HfRu6Sn (P4/mmm)

This crystal was built from HfRh6Sn (P4/mmm; itself a constructed crystal) by replacing Rh by Ru.

Method
The geometry is from PBEsol (Quantum ESPRESSO, 60 Ry cutoff) under symmetry constraints. Single-point runs followed with the hybrid HSE06 (VASP). Values from the machine-learned potential PET-OMat-S follow a separate relaxation.

Computing times, on virtual CPUs of a shared Intel Xeon server
Method | k-points | One run
PBEsol (Quantum ESPRESSO) | 9×9×5 | 2.4 min on 8 CPUs
r2SCAN (VASP) | 9×9×5 | not given
mBEEF (VASP) | 9×9×5 | not given
HSE06 (VASP) | 8×8×4 | not given
PET-OMat-S | n/a | under 1 s on 1 CPU
One run is the wall time to compute the 8-atom cell from scratch, at fixed geometry with those k-points, plus any analysis of its bands, orbitals and charges, which differs between methods. HSE06 (VASP) takes its exact exchange from every second k-point along each axis.

A machine-learned potential finds that this structure, once disturbed, distorts and gains at least 36 meV per atom. HSE06 tends to make a metal's bands too wide and its moments too large, so a GGA is often nearer to measurement. The density of states is a broadened average over interpolated bands, and can be 20% or more from the value at the Fermi level itself.

Structure
data_HfRu6Sn
_symmetry_space_group_name_H-M 'P4/mmm'
_symmetry_Int_Tables_number 123
_cell_length_a 3.885
_cell_length_b 3.885
_cell_length_c 7.874
_cell_angle_alpha 90
_cell_angle_beta 90
_cell_angle_gamma 90
loop_
_atom_site_label
_atom_site_fract_x
_atom_site_fract_y
_atom_site_fract_z
Ru1 0.5 0.5 0
Ru2 0.5 0.5 0.5
Ru3 0 0.5 0.2491
Sn1 0 0 0.5
Hf1 0 0 0

Stability
At 0 K, PET-OMat-S finds it unstable, with imaginary vibration in a supercell of 32 atoms (down to 60i cm⁻¹). In PBEsol it is unstable against its elements.

Properties
Formation energy (eV/atom): PBEsol gives 0.049, PET-OMat-S gives 0.045
Volume per atom (Å³): PBEsol gives 14.86, PET-OMat-S gives 15.46
Bulk modulus (GPa): PET-OMat-S gives 219
Density of states at E_F (states/eV per atom): PBEsol gives 1.34, HSE06 gives 0.78

It has no band gap in PBEsol, and the states at the Fermi level are mainly Ru d. It has none in HSE06 either.